Relaxed structures: CsMgAgTe2

In CsMgAgTe2, every Cs atom was replaced by Li, K or Rb. Each began in the structure of CsMgAgTe2, and the atoms and the lattice relaxed within its symmetry.

CsMgAgTe2 (I-4m2), relaxed in PBEsol (Quantum ESPRESSO):
{"group": "I-4m2", "cell": {"a": 4.531, "c": 15.625}, "sites": [["Ag", "2c", 0, 0.5, 0.25], ["Cs", "2a", 0, 0, 0], ["Mg", "2d", 0, 0.5, 0.75], ["Te", "4e", 0, 0, 0.3599]]}

CsMgAgTe2 (I-4m2), relaxed in LDA (SIESTA):
{"group": "I-4m2", "cell": {"a": 4.482, "c": 15.257}, "sites": [["Ag", "2c", 0, 0.5, 0.25], ["Cs", "2a", 0, 0, 0], ["Mg", "2d", 0, 0.5, 0.75], ["Te", "4e", 0, 0, 0.3631]]}

LiMgAgTe2 (I-4m2), unstable to distortion according to a learned potential, relaxed in PBEsol (Quantum ESPRESSO):
{"group": "I-4m2", "cell": {"a": 4.274, "c": 14.674}, "sites": [["Ag", "2c", 0, 0.5, 0.25], ["Li", "2a", 0, 0, 0], ["Mg", "2d", 0, 0.5, 0.75], ["Te", "4e", 0, 0, 0.3773]]}

LiMgAgTe2 (I-4m2), unstable to distortion according to a learned potential, relaxed in LDA (SIESTA):
{"group": "I-4m2", "cell": {"a": 4.233, "c": 14.673}, "sites": [["Ag", "2c", 0, 0.5, 0.25], ["Li", "2a", 0, 0, 0], ["Mg", "2d", 0, 0.5, 0.75], ["Te", "4e", 0, 0, 0.3779]]}

KMgAgTe2 (I-4m2), relaxed in LDA (SIESTA):
{"group": "I-4m2", "cell": {"a": 4.375, "c": 14.856}, "sites": [["Ag", "2c", 0, 0.5, 0.25], ["K", "2a", 0, 0, 0], ["Mg", "2d", 0, 0.5, 0.75], ["Te", "4e", 0, 0, 0.3706]]}

RbMgAgTe2 (I-4m2), relaxed in LDA (SIESTA):
{"group": "I-4m2", "cell": {"a": 4.426, "c": 15.012}, "sites": [["Ag", "2c", 0, 0.5, 0.25], ["Mg", "2d", 0, 0.5, 0.75], ["Rb", "2a", 0, 0, 0], ["Te", "4e", 0, 0, 0.3673]]}

RbMgAgTe2 (I-4m2), held on the lattice of CsMgAgTe2, relaxed in PBEsol (Quantum ESPRESSO):
{"group": "I-4m2", "cell": {"a": 4.531, "c": 15.624}, "sites": [["Ag", "2c", 0, 0.5, 0.25], ["Mg", "2d", 0, 0.5, 0.75], ["Rb", "2a", 0, 0, 0], ["Te", "4e", 0, 0, 0.3612]]}

RbMgAgTe2 (I-4m2), held on the lattice of CsMgAgTe2, relaxed in LDA (SIESTA):
{"group": "I-4m2", "cell": {"a": 4.482, "c": 15.26}, "sites": [["Ag", "2c", 0, 0.5, 0.25], ["Mg", "2d", 0, 0.5, 0.75], ["Rb", "2a", 0, 0, 0], ["Te", "4e", 0, 0, 0.3648]]}
